Relaxed point defects in Ba2TiPbO6 (Fm-3m)

Each is one defect in a periodic cell, named by the atoms that it adds and removes. Nearby atoms may have rearranged, and its site needn't be the most stable one. Unless it was free, the lattice is the bulk crystal's, which may come from another functional.

One O vacancy (Ba12O35Pb6Ti6), relaxed in r2SCAN:
59
Lattice="8.2684 4.1342 -4.1342 4.1342 -8.2684 -4.1342 -16.5367 20.6709 4.1342" pbc="T T T"
O 8.366 0.007 -6.246
Ba 6.207 2.011 -6.223
O 8.316 -4.113 -6.128
O 4.187 -1.982 -4.161
O 2.203 0.02 -4.17
O 6.162 0.058 -4.186
O 4.182 1.994 -4.155
Pb 0.048 8.253 -4.151
O 4.402 -6.38 -4.125
Pb 4.206 -4.174 -4.128
Ti 4.187 -0.025 -4.126
O 1.969 4.139 -4.139
Pb 4.117 4.124 -4.124
O 6.364 4.123 -4.123
Ti 8.151 4.123 -4.123
O -0.003 6.101 -4.15
O 4.214 6.263 -4.101
O 2.245 8.231 -4.097
O 0.098 10.38 -4.141
O -1.889 12.366 -4.096
O 0.001 4.115 -2.166
O -4.081 8.295 -2.152
O -3.873 16.519 -2.215
Ba 2.121 -2.163 -2.144
Ba -2.092 2.108 -2.108
Ba 2.099 2.147 -2.147
Ba -2.042 6.187 -2.075
Ba -6.176 10.343 -2.052
Ba -2.027 10.306 -2.072
O 0.08 12.37 -2.129
Ba 2.108 6.206 -2.038
O 0.048 8.256 -2.011
O -4.137 12.418 -1.967
Ba -6.25 14.408 -2.005
Ba -2.06 14.37 -1.967
Ba -6.196 18.626 -2.011
O 0.268 -0.009 -1.888
O -3.987 4.123 -1.844
O -6.241 16.589 -0.058
Ti -4.103 4.113 -0.007
O -4.026 6.091 0.047
Ti -8.237 8.276 0.021
Pb -4.062 8.263 0.039
O -8.121 10.112 0.012
O -4.133 10.435 0.019
Pb -8.512 12.393 0.01
O -6.144 12.401 0.002
Ti -4.219 12.391 0.012
O -8.174 14.674 0.003
Ti -8.216 16.529 0.025
O -10.2 16.573 -0.02
O -8.221 18.548 0.012
Pb -8.22 20.688 0.015
O -8.007 22.886 0.017
O -2.043 4.06 0.088
O -6.177 8.181 0.074
O -12.309 20.668 1.862
Ba -10.281 14.547 2.163
O -12.295 16.49 2.178
